Relaxed structures from a DFT study of Sc on Cd's site at the coherent twin boundary on (111) in CdTe (F-43m)

They can include metastable forms and reference structures, such as a clean host or a free molecule. Learned potentials proposed many of the starting structures, and made any amorphous part.

A guest at one site (Cd119ScTe120, charge +1), relaxed in r2SCAN:
240
Lattice="13.9106 -8.0313 0 0 16.0625 0 0 0 37.8799" pbc="T T T"
Te 6.955 -4.016 2.828
Te 11.592 -4.015 2.828
Te 0 0 2.83
Te 4.636 0 2.828
Te 9.273 0 2.831
Te 2.318 4.016 2.828
Te 6.955 4.016 2.828
Te 11.592 4.016 2.828
Te 0 8.032 2.828
Te 4.636 8.031 2.831
Te 9.273 8.031 2.828
Te 2.318 12.047 2.828
Cd 9.273 -5.354 3.763
Cd 2.319 -1.339 3.762
Cd 6.954 -1.339 3.764
Cd 11.593 -1.339 3.764
Cd 0 2.678 3.762
Cd 4.636 2.677 3.763
Cd 9.273 2.678 3.764
Cd 2.317 6.693 3.764
Cd 6.956 6.692 3.764
Cd 11.591 6.692 3.762
Cd 0 10.709 3.763
Cd 4.637 10.71 3.764
Te 9.272 -5.354 6.611
Te 2.318 -1.339 6.613
Te 6.952 -1.339 6.613
Te 11.594 -1.341 6.613
Te 0 2.677 6.613
Te 4.638 2.678 6.612
Te 9.275 2.68 6.613
Te 2.316 6.69 6.613
Te 6.958 6.692 6.613
Te 11.592 6.692 6.613
Te 0 10.707 6.612
Te 4.636 10.711 6.613
Cd 11.591 -6.692 7.542
Cd 9.273 -2.676 7.546
Cd 2.319 1.339 7.542
Cd 6.957 1.339 7.547
Cd 11.591 1.337 7.547
Cd 4.638 5.356 7.547
Cd 2.319 9.368 7.547
Cd 6.953 9.37 7.547
Cd 0 13.384 7.542
Cd 4.635 -2.676 7.555
Cd 0 5.352 7.556
Cd 9.275 5.355 7.555
Te 11.581 -6.687 10.406
Te 4.635 -2.676 10.416
Te 9.267 -2.673 10.402
Te 2.329 1.344 10.406
Te 6.962 1.342 10.402
Te 11.592 1.33 10.402
Te 0 5.351 10.416
Te 4.643 5.358 10.402
Te 9.276 5.355 10.416
Te 2.319 9.362 10.402
Te 6.948 9.373 10.402
Te 0 13.373 10.406
Cd 9.257 -5.345 11.338
Cd 2.313 -1.336 11.304
Cd 6.955 -1.33 11.345
Cd 11.585 -1.344 11.345
Cd 0 2.67 11.303
Cd 4.654 2.686 11.338
Cd 9.282 2.672 11.345
Cd 2.326 6.687 11.345
Cd 6.956 6.701 11.345
Cd 11.598 6.696 11.304
Cd 0 10.689 11.338
Cd 4.629 10.704 11.345
Te 9.267 -5.351 14.185
Te 2.295 -1.325 14.206
Te 6.952 -1.339 14.191
Te 11.595 -1.343 14.191
Te 0 2.649 14.206
Te 4.645 2.681 14.185
Te 9.276 2.68 14.191
Te 2.317 6.688 14.191
Te 6.96 6.692 14.191
Te 11.616 6.706 14.206
Te 0.001 10.699 14.185
Te 4.635 10.711 14.191
Sc 0.001 -0.001 15.142
Cd 9.274 0 15.148
Cd 4.637 8.031 15.148
Cd 6.948 -4.012 15.154
Cd 11.551 -3.998 15.164
Cd 4.674 0.026 15.164
Cd 2.36 4.033 15.164
Cd 6.963 4.02 15.154
Cd 11.598 3.97 15.164
Cd 0.001 8.022 15.154
Cd 9.238 8.058 15.165
Cd 2.314 12.001 15.164
Te 0.001 -0.001 17.949
Te 6.963 -4.02 17.985
Te 11.599 -4.008 17.989
Te 4.642 -0.01 17.989
Te 9.274 -0.001 17.981
Te 2.313 4.024 17.989
Te 6.949 4.011 17.985
Te 11.582 4.016 17.989
Te 0.001 8.039 17.985
Te 4.638 8.031 17.981
Te 9.27 8.021 17.989
Te 2.33 12.047 17.989
Cd 11.553 -6.67 18.949
Cd 9.271 -2.672 18.947
Cd 6.963 1.338 18.947
Cd 11.589 1.332 18.947
Cd 2.359 1.361 18.949
Cd 4.641 5.36 18.947
Cd 2.323 9.363 18.947
Cd 6.949 9.369 18.947
Cd 0.001 13.338 18.95
Cd 4.653 -2.687 18.954
Cd 9.258 5.344 18.954
Cd 0 5.372 18.954
Te 11.601 -6.698 21.767
Te 4.643 -2.681 21.779
Te 9.278 -2.678 21.775
Te 2.311 1.334 21.768
Te 6.953 1.335 21.775
Te 11.591 1.342 21.775
Te 0.001 5.36 21.779
Te 4.633 5.353 21.775
Te 9.269 5.351 21.779
Te 2.321 9.373 21.774
Te 6.958 9.366 21.774
Te 0.001 13.394 21.768
Cd 9.276 -5.356 22.724
Cd 2.327 -1.343 22.73
Cd 6.961 -1.34 22.733
Cd 11.591 -1.334 22.733
Cd 0 2.686 22.73
Cd 4.635 2.676 22.725
Cd 9.27 2.673 22.734
Cd 2.32 6.698 22.733
Cd 6.95 6.691 22.733
Cd 11.585 6.688 22.73
Cd 0 10.71 22.725
Cd 4.641 10.704 22.733
Te 9.277 -5.356 25.554
Te 2.318 -1.339 25.557
Te 6.957 -1.34 25.562
Te 11.593 -1.337 25.562
Te 0 2.677 25.557
Te 4.634 2.675 25.555
Te 9.272 2.676 25.562
Te 2.318 6.694 25.562
Te 6.954 6.692 25.562
Te 11.593 6.693 25.557
Te 0 10.712 25.555
Te 4.639 10.708 25.562
Cd 6.959 -4.018 26.515
Cd 11.592 -4.015 26.516
Cd 0 0 26.515
Cd 4.638 -0.001 26.516
Cd 9.274 0 26.519
Cd 2.318 4.016 26.516
Cd 6.952 4.013 26.515
Cd 11.591 4.015 26.516
Cd 0 8.035 26.515
Cd 4.637 8.031 26.519
Cd 9.273 8.03 26.516
Cd 2.319 12.046 26.516
Te 6.956 -4.016 29.353
Te 11.592 -4.016 29.353
Te -0.001 0 29.353
Te 4.636 0 29.353
Te 9.273 0 29.356
Te 2.318 4.016 29.353
Te 6.953 4.015 29.353
Te 11.592 4.016 29.353
Te -0.001 8.033 29.353
Te 4.636 8.031 29.356
Te 9.273 8.031 29.353
Te 2.318 12.047 29.353
Cd 9.274 -5.354 30.304
Cd 2.318 -1.338 30.302
Cd 6.954 -1.339 30.303
Cd 11.592 -1.338 30.303
Cd -0.001 2.677 30.302
Cd 4.636 2.677 30.304
Cd 9.273 2.678 30.303
Cd 2.317 6.693 30.303
Cd 6.955 6.692 30.303
Cd 11.592 6.693 30.302
Cd -0.001 10.709 30.304
Cd 4.637 10.709 30.303
Te 9.273 -5.354 33.14
Te 2.317 -1.338 33.139
Te 6.954 -1.338 33.139
Te 11.591 -1.338 33.139
Te -0.001 2.677 33.139
Te 4.636 2.678 33.14
Te 9.273 2.678 33.139
Te 2.317 6.693 33.139
Te 6.954 6.693 33.139
Te 11.591 6.693 33.139
Te -0.001 10.709 33.14
Te 4.636 10.709 33.139
Cd 11.591 -6.692 34.083
Cd 4.636 -2.676 34.083
Cd 9.273 -2.676 34.083
Cd 2.317 1.339 34.083
Cd 6.954 1.339 34.083
Cd 11.591 1.339 34.083
Cd -0.001 5.355 34.083
Cd 4.636 5.355 34.083
Cd 9.273 5.355 34.083
Cd 2.318 9.37 34.083
Cd 6.954 9.37 34.083
Cd -0.001 13.386 34.083
Te 11.591 -6.693 36.924
Te 4.636 -2.677 36.924
Te 9.273 -2.676 36.924
Te 2.317 1.339 36.924
Te 6.955 1.339 36.924
Te 11.591 1.339 36.924
Te -0.001 5.354 36.924
Te 4.636 5.355 36.924
Te 9.273 5.354 36.924
Te 2.318 9.37 36.924
Te 6.954 9.37 36.924
Te -0.001 13.386 36.924
Cd 6.954 -4.015 37.863
Cd 11.591 -4.015 37.863
Cd -0.001 0 37.864
Cd 4.636 0 37.863
Cd 9.273 0 37.866
Cd 2.317 4.016 37.863
Cd 6.954 4.016 37.863
Cd 11.591 4.016 37.863
Cd -0.001 8.032 37.863
Cd 4.636 8.032 37.866
Cd 9.273 8.032 37.863
Cd 2.317 12.047 37.863

A guest at one site (Cd119ScTe120, charge +1), relaxed in r2SCAN:
240
Lattice="13.9106 -8.0313 0 0 16.0625 0 0 0 37.8799" pbc="T T T"
Cd 6.962 -4.02 0
Cd 11.597 -3.968 0.01
Cd 4.671 -0.027 0.01
Cd 6.948 4.012 0
Cd 11.55 3.998 0.011
Cd 2.313 4.061 0.011
Cd 0 8.04 0
Cd 9.237 8.004 0.01
Cd 2.359 12.03 0.01
Te 6.948 -4.012 2.831
Te 11.581 -4.016 2.835
Te 0 0 2.796
Te 4.641 0.01 2.835
Te 9.273 0 2.827
Te 2.328 4.015 2.836
Te 6.962 4.02 2.831
Te 11.598 4.007 2.836
Te 0 8.024 2.831
Te 4.637 8.031 2.827
Te 9.269 8.041 2.835
Te 2.312 12.039 2.835
Cd 9.258 -5.345 3.799
Cd 2.358 -1.362 3.796
Cd 6.962 -1.338 3.793
Cd 11.588 -1.332 3.793
Cd -0.001 2.723 3.795
Cd 4.652 2.686 3.8
Cd 9.27 2.671 3.793
Cd 2.322 6.7 3.793
Cd 6.948 6.693 3.793
Cd 11.551 6.67 3.795
Cd 0 10.69 3.8
Cd 4.64 10.702 3.793
Te 9.269 -5.351 6.624
Te 2.31 -1.334 6.613
Te 6.953 -1.336 6.62
Te 11.59 -1.342 6.62
Te 0 2.668 6.613
Te 4.642 2.68 6.624
Te 9.277 2.677 6.62
Te 2.32 6.689 6.62
Te 6.957 6.696 6.62
Te 11.6 6.697 6.613
Te 0 10.702 6.624
Te 4.633 10.709 6.62
Cd 11.584 -6.689 7.58
Cd 4.635 -2.676 7.574
Cd 9.27 -2.674 7.583
Cd 2.326 1.343 7.58
Cd 6.96 1.34 7.583
Cd 11.591 1.334 7.584
Cd 0 5.352 7.574
Cd 4.64 5.357 7.584
Cd 9.276 5.355 7.574
Cd 2.32 9.365 7.584
Cd 6.95 9.371 7.583
Cd 0 13.376 7.58
Te 11.593 -6.693 10.413
Te 4.635 -2.676 10.41
Te 9.273 -2.677 10.417
Te 2.318 1.338 10.413
Te 6.957 1.339 10.417
Te 11.592 1.337 10.417
Te 0 5.351 10.409
Te 4.638 5.354 10.417
Te 9.276 5.355 10.41
Te 2.319 9.368 10.417
Te 6.955 9.37 10.417
Te 0 13.385 10.413
Cd 9.274 -5.354 11.367
Cd 2.319 -1.339 11.368
Cd 6.953 -1.339 11.368
Cd 11.594 -1.341 11.367
Cd 0 2.677 11.368
Cd 4.638 2.677 11.367
Cd 9.275 2.679 11.368
Cd 2.317 6.69 11.368
Cd 6.958 6.692 11.368
Cd 11.592 6.692 11.368
Cd 0 10.707 11.368
Cd 4.636 10.71 11.367
Te 9.275 -5.355 14.2
Te 2.319 -1.339 14.2
Te 6.955 -1.339 14.2
Te 11.594 -1.339 14.2
Te 0.001 2.677 14.2
Te 4.637 2.677 14.2
Te 9.274 2.678 14.2
Te 2.318 6.692 14.2
Te 6.957 6.692 14.2
Te 11.593 6.692 14.2
Te 0.001 10.709 14.2
Te 4.638 10.709 14.2
Cd 6.956 -4.016 15.148
Cd 11.593 -4.016 15.148
Cd 0.001 0 15.147
Cd 4.637 0 15.149
Cd 9.274 0 15.146
Cd 2.319 4.015 15.149
Cd 6.955 4.015 15.149
Cd 11.593 4.015 15.148
Cd 0.001 8.032 15.148
Cd 4.637 8.031 15.146
Cd 9.274 8.031 15.149
Cd 2.319 12.046 15.149
Te 6.956 -4.016 17.985
Te 11.592 -4.016 17.985
Te 0 0 17.984
Te 4.637 0 17.985
Te 9.274 0 17.983
Te 2.319 4.015 17.985
Te 6.955 4.015 17.985
Te 11.593 4.015 17.985
Te 0 8.031 17.985
Te 4.637 8.031 17.983
Te 9.274 8.031 17.985
Te 2.319 12.047 17.985
Cd 11.593 -6.693 18.929
Cd 4.637 -2.677 18.928
Cd 9.274 -2.677 18.929
Cd 2.319 1.338 18.929
Cd 6.956 1.338 18.929
Cd 11.592 1.338 18.929
Cd 0 5.354 18.929
Cd 4.637 5.355 18.929
Cd 9.274 5.354 18.928
Cd 2.319 9.369 18.929
Cd 6.955 9.369 18.929
Cd 0 13.386 18.929
Te 11.593 -6.693 21.77
Te 4.637 -2.677 21.769
Te 9.274 -2.677 21.77
Te 2.319 1.338 21.77
Te 6.956 1.338 21.77
Te 11.592 1.339 21.77
Te 0 5.354 21.769
Te 4.637 5.355 21.77
Te 9.274 5.354 21.769
Te 2.319 9.37 21.77
Te 6.955 9.37 21.77
Te 0 13.386 21.77
Cd 9.274 -5.354 22.708
Cd 2.319 -1.339 22.709
Cd 6.955 -1.339 22.709
Cd 11.593 -1.339 22.709
Cd 0 2.677 22.71
Cd 4.637 2.677 22.708
Cd 9.274 2.678 22.709
Cd 2.318 6.693 22.709
Cd 6.956 6.692 22.709
Cd 11.592 6.693 22.71
Cd 0 10.708 22.708
Cd 4.637 10.709 22.709
Te 9.275 -5.354 25.553
Te 2.319 -1.338 25.555
Te 6.955 -1.34 25.554
Te 11.594 -1.338 25.554
Te 0 2.677 25.555
Te 4.636 2.677 25.553
Te 9.274 2.678 25.554
Te 2.318 6.693 25.554
Te 6.956 6.692 25.554
Te 11.592 6.693 25.555
Te 0 10.709 25.553
Te 4.638 10.71 25.554
Cd 6.958 -4.017 26.495
Cd 11.592 -4.015 26.494
Cd 0 0 26.493
Cd 4.637 0.001 26.494
Cd 9.274 0 26.49
Cd 2.319 4.016 26.494
Cd 6.954 4.015 26.495
Cd 11.593 4.015 26.494
Cd 0 8.034 26.495
Cd 4.637 8.031 26.49
Cd 9.274 8.032 26.494
Cd 2.318 12.047 26.494
Te 6.961 -4.018 29.35
Te 11.592 -4.014 29.349
Te 0 0 29.349
Te 4.639 0 29.349
Te 9.274 0 29.343
Te 2.319 4.017 29.349
Te 6.951 4.013 29.349
Te 11.591 4.014 29.349
Te 0 8.037 29.349
Te 4.637 8.031 29.343
Te 9.272 8.031 29.349
Te 2.32 12.046 29.349
Cd 9.278 -5.356 30.287
Cd 2.32 -1.339 30.273
Cd 6.959 -1.34 30.278
Cd 11.593 -1.335 30.278
Cd 0 2.679 30.273
Cd 4.633 2.675 30.287
Cd 9.271 2.675 30.278
Cd 2.319 6.697 30.278
Cd 6.952 6.691 30.278
Cd 11.591 6.692 30.273
Cd 0.001 10.713 30.287
Cd 4.641 10.707 30.278
Te 9.277 -5.356 33.142
Te 2.329 -1.345 33.132
Te 6.963 -1.342 33.128
Te 11.592 -1.33 33.128
Te 0 2.689 33.131
Te 4.635 2.676 33.142
Te 9.267 2.673 33.128
Te 2.319 6.701 33.128
Te 6.949 6.689 33.128
Te 11.582 6.687 33.131
Te 0 10.711 33.142
Te 4.644 10.704 33.128
Cd 11.598 -6.696 34.031
Cd 2.313 1.336 34.028
Cd 0 13.393 34.028
Cd 4.654 -2.687 34.062
Cd 9.283 -2.673 34.07
Cd 6.955 1.329 34.071
Cd 11.585 1.344 34.07
Cd 9.257 5.344 34.062
Cd 0.001 5.374 34.062
Cd 4.629 5.358 34.07
Cd 2.326 9.375 34.071
Cd 6.957 9.361 34.07
Te 11.617 -6.706 36.934
Te 4.644 -2.681 36.91
Te 9.275 -2.68 36.917
Te 2.293 1.325 36.932
Te 6.95 1.339 36.917
Te 11.594 1.342 36.917
Te 9.266 5.35 36.91
Te 0 5.363 36.91
Te 4.634 5.35 36.917
Te 2.316 9.374 36.917
Te 6.959 9.37 36.917
Te -0.001 13.414 36.932
Sc 0 0 37.87
Cd 9.273 0.001 37.874
Cd 4.637 8.031 37.874
